Relaxed structures from a DFT study of N at the coincidence interface of Rh(111) with N-terminated WC-type TaN(0001)

They can include metastable forms and reference structures, such as a clean host or a free molecule. Learned potentials proposed many of the starting structures, and made any amorphous part.

A periodic cell (N53Rh96Ta39), relaxed in r2SCAN with the first 42 atoms held:
188
Lattice="10.7495 0 0 -5.3747 9.3093 0 -5.3747 3.1031 22.7178" pbc="T T T"
Ta 5.364 3.093 19.242
Ta -2.479 3.802 19.221
Ta 3.282 5.258 19.212
Ta -4.564 5.951 19.209
Ta -1.654 6.655 19.212
Ta 1.223 7.398 19.221
Ta -6.622 8.13 19.209
Ta -3.706 8.823 19.209
Ta -0.821 9.541 19.242
Ta -8.687 10.27 19.242
Ta -5.771 10.991 19.212
Ta -2.888 11.704 19.221
Ta 0.41 4.532 19.253
N -2.947 5.473 20.343
N 2.905 6.968 20.343
N -4.964 7.635 20.312
N -4.101 10.463 20.343
N -0.821 3.292 20.441
N 2.099 4.085 20.441
N -5.826 4.811 20.35
N -0.047 6.218 20.441
N -2.087 8.3 20.35
N 0.832 9.041 20.45
N -6.979 9.793 20.35
N -1.27 11.221 20.45
N -9.081 11.952 20.45
Rh 0.444 7.637 22.11
Rh -7.671 12.317 22.11
Rh -2.291 12.259 22.11
Rh 1.814 5.198 22.228
Rh -6.22 5.251 22.236
Rh -3.533 5.37 22.234
Rh -0.868 5.414 22.228
Rh -7.641 7.527 22.234
Rh -2.272 7.739 22.236
Rh -9.038 9.901 22.182
Rh -6.401 9.914 22.236
Rh -3.719 10.006 22.234
Rh -0.965 10.03 22.182
Rh -10.265 12.283 22.182
Rh -5.089 12.293 22.228
Rh -4.964 7.635 22.28
Rh 5.761 6.069 1.649
Rh -3.612 8.399 1.648
Rh 4.429 8.426 1.648
Rh 0.437 1.423 1.683
Rh 3.111 1.442 1.665
Rh 5.779 1.427 1.685
Rh 8.484 1.411 1.676
Rh -0.93 3.738 1.694
Rh 7.125 3.726 1.663
Rh 1.751 3.772 1.698
Rh 4.436 3.778 1.679
Rh -2.304 6.051 1.683
Rh 0.383 6.076 1.698
Rh 3.072 6.111 1.684
Rh -0.963 8.397 1.677
Rh 1.722 8.419 1.669
Rh 1.739 0.644 3.848
Rh 4.432 0.656 3.846
Rh -4.98 7.629 3.84
Rh -2.295 7.631 3.846
Rh -0.953 0.64 3.85
Rh 7.112 0.644 3.856
Rh -2.297 2.971 3.863
Rh 0.399 2.972 3.871
Rh 3.092 2.977 3.86
Rh 5.775 2.976 3.854
Rh -3.643 5.303 3.857
Rh -0.952 5.305 3.871
Rh 1.747 5.31 3.874
Rh 4.436 5.304 3.854
Rh 0.399 7.637 3.862
Rh 3.09 7.632 3.86
Rh -0.958 2.204 6.037
Rh 1.733 2.202 6.044
Rh -2.3 4.511 6.044
Rh 0.391 4.527 6.042
Rh 3.078 4.526 6.048
Rh 5.762 4.52 6.05
Rh -3.638 6.839 6.039
Rh -0.953 6.848 6.05
Rh 4.416 6.857 6.041
Rh -4.985 9.192 6.026
Rh -2.29 9.178 6.003
Rh 4.432 2.196 6.063
Rh 7.112 2.2 6.064
Rh 1.731 6.863 6.054
Rh 0.4 9.195 6.061
Rh 3.079 9.19 6.05
Rh 0.308 1.438 8.221
Rh 5.798 1.442 8.247
Rh 3.065 1.502 8.201
Rh 1.713 3.721 8.243
Rh -0.989 3.763 8.236
Rh 3.1 6.048 8.227
Rh -2.291 6.06 8.218
Rh 0.431 6.074 8.234
Rh 5.759 6.058 8.228
Rh -3.707 8.369 8.174
Rh -0.867 8.374 8.212
Rh 4.408 8.396 8.226
Rh 8.418 1.428 8.263
Rh 4.432 3.734 8.264
Rh 7.099 3.761 8.262
Rh 1.761 8.397 8.275
N -2.297 9.186 9.328
Rh 0.245 2.969 10.414
Rh 1.771 5.204 10.38
Rh 4.467 5.237 10.425
Rh -3.594 5.357 10.426
Rh -0.89 5.375 10.377
Rh 3.114 7.538 10.424
Rh -5.024 7.598 10.404
Rh -6.42 9.917 10.406
Rh -2.331 3.047 10.545
Rh 5.807 2.98 10.472
Rh -2.268 7.618 10.54
Rh 1.704 9.899 10.492
Rh -3.793 9.982 10.472
Rh 2.976 2.967 10.587
Rh 0.511 7.538 10.583
Rh -0.952 10.025 10.559
N 4.14 1.93 12.226
N 7.053 2.632 12.198
N -0.804 3.283 12.227
N 2.125 4.082 12.221
N -0.042 6.236 12.228
N 0.846 9.058 12.217
N 4.941 4.828 12.305
N -2.945 5.489 12.31
N 2.925 6.971 12.321
N -6.958 9.784 12.312
N -4.106 10.466 12.345
N -4.964 7.641 12.361
N -2.081 8.317 12.361
Ta 2.501 2.399 13.446
Ta 5.383 3.109 13.422
Ta -2.467 3.807 13.43
Ta 0.419 4.538 13.399
Ta 3.289 5.259 13.448
Ta 1.23 7.402 13.44
Ta -0.807 9.549 13.436
Ta 2.078 10.276 13.419
Ta -4.553 5.952 13.462
Ta -1.647 6.653 13.464
Ta -6.62 8.136 13.46
Ta -3.704 8.823 13.48
Ta -5.766 11.001 13.457
N -3.716 2.619 14.907
N -0.814 3.344 14.919
N 2.066 4.064 14.917
N 4.959 4.763 14.932
N -2.892 5.467 14.939
N -0.001 6.197 14.921
N 2.878 6.933 14.939
N -2.054 8.353 14.948
N 0.824 9.075 14.913
N -7.032 9.798 14.936
N -4.112 10.511 14.945
N -1.227 11.222 14.915
N -4.958 7.638 14.952
Ta 2.488 2.39 16.334
Ta 5.377 3.1 16.332
Ta -2.478 3.812 16.33
Ta 0.416 4.534 16.33
Ta 3.302 5.253 16.331
Ta -4.549 5.958 16.334
Ta -1.651 6.674 16.336
Ta 1.236 7.4 16.333
Ta -6.619 8.12 16.334
Ta -3.712 8.831 16.34
Ta -0.822 9.549 16.338
Ta 2.067 10.265 16.332
Ta -5.781 10.985 16.334
N -0.817 3.341 17.743
N 2.062 4.065 17.743
N 4.953 4.764 17.731
N -2.897 5.466 17.725
N -0.004 6.194 17.744
N 2.878 6.932 17.724
N -4.963 7.636 17.72
N -2.056 8.349 17.735
N -7.032 9.795 17.732
N -4.115 10.51 17.727
N -3.72 2.616 17.753
N 0.822 9.072 17.755
N -1.234 11.222 17.755

A periodic cell (N53Rh96Ta39), relaxed in r2SCAN with the first 42 atoms held:
188
Lattice="10.7495 0 0 -5.3747 9.3093 0 -5.3747 3.1031 22.7178" pbc="T T T"
Ta 5.364 3.093 19.242
Ta -2.479 3.802 19.221
Ta 3.282 5.258 19.212
Ta -4.564 5.951 19.209
Ta -1.654 6.655 19.212
Ta 1.223 7.398 19.221
Ta -6.622 8.13 19.209
Ta -3.706 8.823 19.209
Ta -0.821 9.541 19.242
Ta -8.687 10.27 19.242
Ta -5.771 10.991 19.212
Ta -2.888 11.704 19.221
Ta 0.41 4.532 19.253
N -2.947 5.473 20.343
N 2.905 6.968 20.343
N -4.964 7.635 20.312
N -4.101 10.463 20.343
N -0.821 3.292 20.441
N 2.099 4.085 20.441
N -5.826 4.811 20.35
N -0.047 6.218 20.441
N -2.087 8.3 20.35
N 0.832 9.041 20.45
N -6.979 9.793 20.35
N -1.27 11.221 20.45
N -9.081 11.952 20.45
Rh 0.444 7.637 22.11
Rh -7.671 12.317 22.11
Rh -2.291 12.259 22.11
Rh 1.814 5.198 22.228
Rh -6.22 5.251 22.236
Rh -3.533 5.37 22.234
Rh -0.868 5.414 22.228
Rh -7.641 7.527 22.234
Rh -2.272 7.739 22.236
Rh -9.038 9.901 22.182
Rh -6.401 9.914 22.236
Rh -3.719 10.006 22.234
Rh -0.965 10.03 22.182
Rh -10.265 12.283 22.182
Rh -5.089 12.293 22.228
Rh -4.964 7.635 22.28
Rh 5.774 6.064 1.647
Rh 0.448 1.417 1.683
Rh 3.12 1.435 1.667
Rh 5.787 1.422 1.687
Rh 8.494 1.407 1.678
Rh -0.919 3.733 1.697
Rh 7.134 3.723 1.667
Rh 1.762 3.766 1.697
Rh 4.447 3.774 1.678
Rh -2.293 6.046 1.681
Rh 0.394 6.073 1.698
Rh 3.083 6.106 1.684
Rh -3.601 8.393 1.652
Rh -0.954 8.392 1.679
Rh 1.732 8.414 1.669
Rh 4.442 8.419 1.65
Rh -0.935 0.629 3.849
Rh -4.961 7.621 3.848
Rh 1.762 0.631 3.855
Rh 4.45 0.642 3.853
Rh 7.129 0.634 3.858
Rh -2.28 2.958 3.864
Rh 0.414 2.962 3.867
Rh 3.114 2.967 3.857
Rh 5.794 2.961 3.857
Rh -3.621 5.295 3.858
Rh -0.935 5.298 3.869
Rh 1.763 5.303 3.871
Rh 4.454 5.295 3.851
Rh -2.271 7.627 3.855
Rh 0.417 7.63 3.867
Rh 3.105 7.625 3.86
Rh -0.937 2.197 6.037
Rh 1.766 2.185 6.012
Rh -2.282 4.507 6.045
Rh 0.405 4.514 6.044
Rh 3.108 4.514 6.041
Rh 5.787 4.506 6.047
Rh -3.614 6.826 6.031
Rh -0.924 6.84 6.048
Rh 4.445 6.843 6.032
Rh -4.947 9.161 6.036
Rh 4.45 2.184 6.068
Rh 7.128 2.182 6.07
Rh 1.757 6.85 6.059
Rh -2.266 9.157 6.054
Rh 0.42 9.168 6.077
Rh 3.104 9.176 6.058
Rh 0.314 1.354 8.182
Rh 3.149 1.354 8.227
Rh -0.99 3.773 8.237
Rh 1.762 3.786 8.19
Rh 3.135 6.037 8.236
Rh -2.252 6.091 8.226
Rh 0.456 6.077 8.246
Rh 5.8 6.059 8.217
Rh -3.615 8.349 8.225
Rh 4.436 8.361 8.226
Rh 5.801 1.398 8.255
Rh 8.44 1.413 8.262
Rh 4.489 3.72 8.251
Rh 7.127 3.747 8.258
Rh -0.892 8.388 8.266
Rh 1.779 8.38 8.271
N 1.701 2.196 9.366
Rh 4.531 5.224 10.408
Rh -3.552 5.354 10.418
Rh -0.859 5.369 10.381
Rh 3.15 7.51 10.43
Rh -4.962 7.594 10.379
Rh -2.235 7.652 10.432
Rh -6.42 9.873 10.419
Rh -2.317 3.037 10.513
Rh 0.232 2.959 10.499
Rh 5.854 2.953 10.478
Rh 1.86 5.165 10.476
Rh -3.704 9.868 10.533
Rh -0.878 9.892 10.48
Rh 1.741 9.889 10.494
Rh 3.173 2.857 10.588
Rh 0.519 7.539 10.556
N 4.125 1.935 12.219
N 7.036 2.645 12.201
N -0.053 6.242 12.223
N 0.82 9.071 12.198
N -0.817 3.307 12.261
N 2.091 4.126 12.255
N 4.918 4.843 12.316
N -2.957 5.482 12.31
N 2.901 6.984 12.323
N -2.094 8.327 12.294
N -6.97 9.795 12.317
N -4.971 7.643 12.35
N -4.125 10.49 12.356
Ta 5.362 3.114 13.419
Ta -2.487 3.809 13.436
Ta 0.402 4.552 13.416
Ta -1.663 6.67 13.437
Ta 1.213 7.42 13.437
Ta -0.833 9.561 13.42
Ta 2.059 10.281 13.417
Ta 2.485 2.414 13.454
Ta 3.278 5.276 13.46
Ta -4.564 5.964 13.457
Ta -6.629 8.144 13.459
Ta -3.709 8.838 13.46
Ta -5.787 11.005 13.475
N -3.729 2.623 14.908
N -0.828 3.35 14.929
N 2.055 4.074 14.929
N 4.948 4.772 14.935
N -2.903 5.477 14.934
N -0.015 6.208 14.918
N 2.868 6.943 14.94
N -4.966 7.645 14.946
N -2.065 8.362 14.928
N 0.812 9.083 14.906
N -7.043 9.802 14.938
N -4.124 10.519 14.95
N -1.241 11.231 14.913
Ta 2.481 2.396 16.337
Ta 5.369 3.105 16.332
Ta -2.486 3.817 16.331
Ta 0.406 4.541 16.335
Ta 3.294 5.26 16.335
Ta -4.556 5.965 16.332
Ta -1.66 6.681 16.328
Ta 1.226 7.407 16.331
Ta -6.626 8.126 16.333
Ta -3.719 8.837 16.334
Ta -0.831 9.554 16.331
Ta 2.057 10.27 16.331
Ta -5.789 10.988 16.339
N -0.823 3.344 17.745
N 2.057 4.069 17.745
N 4.95 4.768 17.732
N -2.901 5.471 17.723
N -0.011 6.2 17.743
N 2.872 6.937 17.725
N -4.966 7.639 17.718
N -2.061 8.352 17.73
N -7.038 9.797 17.733
N -4.119 10.512 17.728
N -3.726 2.619 17.753
N 0.815 9.075 17.753
N -1.238 11.224 17.754

A periodic cell (N53Rh95Ta39), relaxed in r2SCAN with the first 42 atoms held:
187
Lattice="10.7495 0 0 -5.3747 9.3093 0 -5.3747 3.1031 22.7178" pbc="T T T"
Ta 5.364 3.093 19.242
Ta -2.479 3.802 19.221
Ta 3.282 5.258 19.212
Ta -4.564 5.951 19.209
Ta -1.654 6.655 19.212
Ta 1.223 7.398 19.221
Ta -6.622 8.13 19.209
Ta -3.706 8.823 19.209
Ta -0.821 9.541 19.242
Ta -8.687 10.27 19.242
Ta -5.771 10.991 19.212
Ta -2.888 11.704 19.221
Ta 0.41 4.532 19.253
N -2.947 5.473 20.343
N 2.905 6.968 20.343
N -4.964 7.635 20.312
N -4.101 10.463 20.343
N -0.821 3.292 20.441
N 2.099 4.085 20.441
N -5.826 4.811 20.35
N -0.047 6.218 20.441
N -2.087 8.3 20.35
N 0.832 9.041 20.45
N -6.979 9.793 20.35
N -1.27 11.221 20.45
N -9.081 11.952 20.45
Rh 0.444 7.637 22.11
Rh -7.671 12.317 22.11
Rh -2.291 12.259 22.11
Rh 1.814 5.198 22.228
Rh -6.22 5.251 22.236
Rh -3.533 5.37 22.234
Rh -0.868 5.414 22.228
Rh -7.641 7.527 22.234
Rh -2.272 7.739 22.236
Rh -9.038 9.901 22.182
Rh -6.401 9.914 22.236
Rh -3.719 10.006 22.234
Rh -0.965 10.03 22.182
Rh -10.265 12.283 22.182
Rh -5.089 12.293 22.228
Rh -4.964 7.635 22.28
Rh -3.612 8.401 1.649
Rh 0.436 1.423 1.684
Rh 3.11 1.443 1.672
Rh 5.777 1.428 1.686
Rh 8.483 1.412 1.678
Rh -0.922 3.734 1.706
Rh 7.119 3.725 1.675
Rh 1.752 3.772 1.701
Rh 4.434 3.779 1.68
Rh -2.304 6.056 1.696
Rh 0.384 6.077 1.701
Rh 3.071 6.112 1.687
Rh 5.758 6.071 1.652
Rh -0.962 8.398 1.678
Rh 1.721 8.42 1.671
Rh 4.428 8.428 1.651
Rh -4.983 7.633 3.845
Rh -2.297 7.635 3.849
Rh -0.954 0.648 3.854
Rh 1.742 0.648 3.857
Rh 4.426 0.659 3.855
Rh 7.109 0.652 3.859
Rh -2.299 2.98 3.867
Rh 0.404 2.973 3.881
Rh 3.091 2.971 3.875
Rh 5.769 2.978 3.861
Rh -3.646 5.308 3.862
Rh -0.95 5.309 3.88
Rh 1.748 5.309 3.883
Rh 4.431 5.303 3.863
Rh 0.398 7.64 3.868
Rh 3.088 7.635 3.867
Rh -0.958 2.213 6.042
Rh -3.645 6.851 6.047
Rh 4.411 6.859 6.047
Rh -4.984 9.208 6.027
Rh -2.294 9.198 6.026
Rh 1.754 2.188 6.091
Rh 4.403 2.187 6.109
Rh 7.103 2.211 6.068
Rh -2.305 4.52 6.058
Rh 0.394 4.523 6.056
Rh 3.073 4.503 6.073
Rh 5.752 4.518 6.059
Rh -0.955 6.861 6.059
Rh 1.726 6.864 6.063
Rh 0.389 9.213 6.062
Rh 3.074 9.198 6.054
Rh 5.776 1.45 8.242
Rh 0.312 1.452 8.218
Rh -0.991 3.773 8.24
Rh 3.094 6.039 8.236
Rh -2.297 6.08 8.221
Rh 0.429 6.076 8.24
Rh 5.75 6.063 8.232
Rh -3.701 8.417 8.158
Rh -0.886 8.416 8.197
Rh 4.407 8.403 8.226
Rh 8.409 1.435 8.268
Rh 1.741 3.671 8.256
Rh 4.389 3.686 8.275
Rh 7.085 3.77 8.262
Rh 1.747 8.403 8.277
N -2.311 9.246 9.29
Rh 0.248 2.979 10.393
Rh 5.8 2.996 10.446
Rh 1.767 5.206 10.39
Rh 4.466 5.254 10.427
Rh -3.59 5.391 10.428
Rh -0.901 5.406 10.38
Rh 3.11 7.547 10.416
Rh -5.027 7.621 10.396
Rh -6.414 9.927 10.413
Rh -3.779 10.011 10.416
Rh -2.273 7.709 10.48
Rh 1.686 9.912 10.497
Rh -0.976 10.077 10.453
Rh 3.008 2.983 10.582
Rh -2.336 3.064 10.553
Rh 0.508 7.56 10.583
N 4.141 1.932 12.199
N 7.06 2.631 12.194
N -0.806 3.283 12.223
N 2.122 4.079 12.213
N -0.046 6.242 12.224
N 0.849 9.053 12.217
N 4.945 4.82 12.3
N -2.935 5.494 12.309
N 2.927 6.973 12.317
N -2.081 8.303 12.347
N -6.957 9.78 12.31
N -4.098 10.468 12.319
N -4.956 7.647 12.354
Ta 2.504 2.396 13.435
Ta 5.384 3.103 13.415
Ta -2.466 3.807 13.429
Ta 0.42 4.538 13.391
Ta 3.292 5.258 13.443
Ta 1.232 7.398 13.437
Ta -0.805 9.546 13.418
Ta 2.08 10.274 13.416
Ta -5.76 10.998 13.444
Ta -4.554 5.952 13.453
Ta -1.645 6.652 13.468
Ta -6.616 8.131 13.459
Ta -3.698 8.826 13.468
N -3.714 2.618 14.904
N -0.812 3.341 14.915
N 2.068 4.063 14.912
N 4.96 4.762 14.928
N -2.892 5.465 14.938
N 0.004 6.194 14.92
N 2.88 6.931 14.937
N -4.956 7.637 14.948
N -2.051 8.351 14.941
N 0.823 9.075 14.91
N -7.03 9.797 14.932
N -4.11 10.509 14.935
N -1.225 11.22 14.905
Ta 2.49 2.389 16.328
Ta 5.378 3.099 16.328
Ta -2.476 3.81 16.328
Ta 0.418 4.532 16.327
Ta 3.303 5.251 16.328
Ta -4.548 5.957 16.331
Ta -1.65 6.673 16.334
Ta 1.237 7.399 16.331
Ta -6.617 8.119 16.332
Ta -3.71 8.83 16.335
Ta -0.821 9.547 16.331
Ta 2.068 10.264 16.33
Ta -5.779 10.983 16.329
N -0.816 3.339 17.741
N 2.063 4.064 17.741
N 4.954 4.763 17.73
N -2.896 5.465 17.724
N -0.003 6.193 17.743
N 2.879 6.931 17.724
N -4.961 7.635 17.718
N -2.055 8.349 17.732
N -7.03 9.794 17.73
N -4.114 10.509 17.724
N -3.72 2.616 17.752
N 0.822 9.071 17.753
N -1.233 11.221 17.752

A periodic cell (N53Rh95Ta39), relaxed in r2SCAN with the first 42 atoms held:
187
Lattice="10.7495 0 0 -5.3747 9.3093 0 -5.3747 3.1031 22.7178" pbc="T T T"
Ta 5.364 3.093 19.242
Ta -2.479 3.802 19.221
Ta 3.282 5.258 19.212
Ta -4.564 5.951 19.209
Ta -1.654 6.655 19.212
Ta 1.223 7.398 19.221
Ta -6.622 8.13 19.209
Ta -3.706 8.823 19.209
Ta -0.821 9.541 19.242
Ta -8.687 10.27 19.242
Ta -5.771 10.991 19.212
Ta -2.888 11.704 19.221
Ta 0.41 4.532 19.253
N -2.947 5.473 20.343
N 2.905 6.968 20.343
N -4.964 7.635 20.312
N -4.101 10.463 20.343
N -0.821 3.292 20.441
N 2.099 4.085 20.441
N -5.826 4.811 20.35
N -0.047 6.218 20.441
N -2.087 8.3 20.35
N 0.832 9.041 20.45
N -6.979 9.793 20.35
N -1.27 11.221 20.45
N -9.081 11.952 20.45
Rh 0.444 7.637 22.11
Rh -7.671 12.317 22.11
Rh -2.291 12.259 22.11
Rh 1.814 5.198 22.228
Rh -6.22 5.251 22.236
Rh -3.533 5.37 22.234
Rh -0.868 5.414 22.228
Rh -7.641 7.527 22.234
Rh -2.272 7.739 22.236
Rh -9.038 9.901 22.182
Rh -6.401 9.914 22.236
Rh -3.719 10.006 22.234
Rh -0.965 10.03 22.182
Rh -10.265 12.283 22.182
Rh -5.089 12.293 22.228
Rh -4.964 7.635 22.28
Rh 0.45 1.427 1.688
Rh 3.125 1.444 1.674
Rh 5.791 1.427 1.697
Rh 8.496 1.414 1.685
Rh -0.916 3.742 1.702
Rh 7.136 3.729 1.676
Rh 1.766 3.772 1.702
Rh 4.45 3.779 1.683
Rh -2.289 6.055 1.687
Rh 0.398 6.079 1.702
Rh 3.088 6.114 1.687
Rh 5.776 6.073 1.651
Rh -3.597 8.403 1.654
Rh -0.95 8.404 1.68
Rh 1.735 8.421 1.674
Rh 4.446 8.43 1.652
Rh -4.95 7.639 3.848
Rh -0.926 0.649 3.859
Rh 1.762 0.649 3.868
Rh 4.447 0.653 3.877
Rh 7.136 0.651 3.869
Rh -2.273 2.975 3.875
Rh 0.421 2.974 3.881
Rh 3.113 2.976 3.873
Rh 5.802 2.977 3.867
Rh -3.613 5.309 3.864
Rh -0.93 5.307 3.88
Rh 1.768 5.313 3.877
Rh 4.462 5.306 3.852
Rh -2.268 7.641 3.857
Rh 0.419 7.641 3.871
Rh 3.109 7.641 3.861
Rh 3.119 4.522 6.05
Rh -3.606 6.859 6.041
Rh -0.916 6.861 6.048
Rh 4.455 6.868 6.008
Rh -0.919 2.206 6.062
Rh 1.776 2.204 6.062
Rh 4.458 2.193 6.077
Rh 7.142 2.204 6.087
Rh -2.268 4.524 6.067
Rh 0.427 4.532 6.058
Rh 5.785 4.52 6.059
Rh 1.768 6.872 6.067
Rh -4.942 9.187 6.059
Rh -2.255 9.184 6.064
Rh 0.426 9.191 6.08
Rh 3.108 9.195 6.066
Rh -0.944 3.79 8.245
Rh 3.094 6.039 8.209
Rh -2.227 6.132 8.239
Rh 0.459 6.103 8.248
Rh 5.899 6.07 8.212
Rh 0.405 1.432 8.25
Rh 3.097 1.408 8.281
Rh 5.804 1.427 8.268
Rh 8.465 1.444 8.277
Rh 1.767 3.715 8.252
Rh 4.469 3.679 8.255
Rh 7.146 3.772 8.28
Rh -3.578 8.424 8.255
Rh -0.895 8.43 8.273
Rh 1.757 8.434 8.267
Rh 4.487 8.479 8.25
N 4.498 6.835 9.33
Rh 0.305 2.994 10.399
Rh 1.79 5.171 10.439
Rh -3.518 5.387 10.435
Rh -0.85 5.438 10.411
Rh -2.24 7.705 10.416
Rh -3.718 9.946 10.434
Rh 3.036 2.912 10.529
Rh 5.859 2.972 10.483
Rh -2.269 3.097 10.548
Rh 4.526 5.197 10.461
Rh 0.522 7.609 10.538
Rh 3.154 7.599 10.532
Rh 1.747 9.916 10.49
Rh -6.364 10.031 10.465
Rh -0.953 9.999 10.496
N 4.102 1.903 12.201
N 7.025 2.637 12.207
N -0.83 3.288 12.224
N 2.095 4.102 12.235
N -0.073 6.219 12.231
N 0.816 9.056 12.204
N 4.934 4.796 12.326
N -2.962 5.466 12.321
N -2.103 8.313 12.291
N -7.016 9.793 12.302
N -4.102 10.458 12.305
N 2.876 6.98 12.353
N -4.981 7.626 12.355
Ta 2.478 2.404 13.429
Ta 5.352 3.086 13.42
Ta -2.48 3.795 13.434
Ta 0.4 4.532 13.409
Ta -4.575 5.978 13.438
Ta -1.673 6.66 13.443
Ta 1.195 7.398 13.446
Ta -6.604 8.128 13.438
Ta -3.736 8.805 13.425
Ta -0.834 9.539 13.414
Ta 2.047 10.271 13.422
Ta -5.776 10.982 13.436
Ta 3.275 5.257 13.455
N -3.731 2.616 14.903
N -0.827 3.336 14.914
N 2.053 4.064 14.918
N 4.944 4.764 14.932
N -2.904 5.469 14.934
N -0.019 6.195 14.918
N 2.867 6.926 14.941
N -2.071 8.349 14.924
N 0.809 9.07 14.905
N -7.038 9.79 14.927
N -4.129 10.507 14.928
N -1.246 11.218 14.902
N -4.971 7.637 14.969
Ta 2.476 2.387 16.326
Ta 5.366 3.097 16.33
Ta -2.488 3.809 16.328
Ta 0.405 4.531 16.331
Ta 3.293 5.251 16.333
Ta -4.558 5.957 16.332
Ta -1.663 6.673 16.329
Ta 1.225 7.398 16.332
Ta -6.628 8.118 16.333
Ta -3.722 8.83 16.328
Ta -0.834 9.546 16.328
Ta 2.057 10.261 16.33
Ta -5.79 10.98 16.327
N -0.823 3.337 17.741
N 2.056 4.062 17.742
N 4.948 4.762 17.731
N -2.903 5.465 17.724
N -0.012 6.194 17.743
N 2.87 6.931 17.725
N -4.967 7.635 17.718
N -2.063 8.349 17.729
N -7.038 9.794 17.73
N -4.121 10.508 17.722
N -3.727 2.615 17.752
N 0.813 9.071 17.752
N -1.241 11.219 17.751
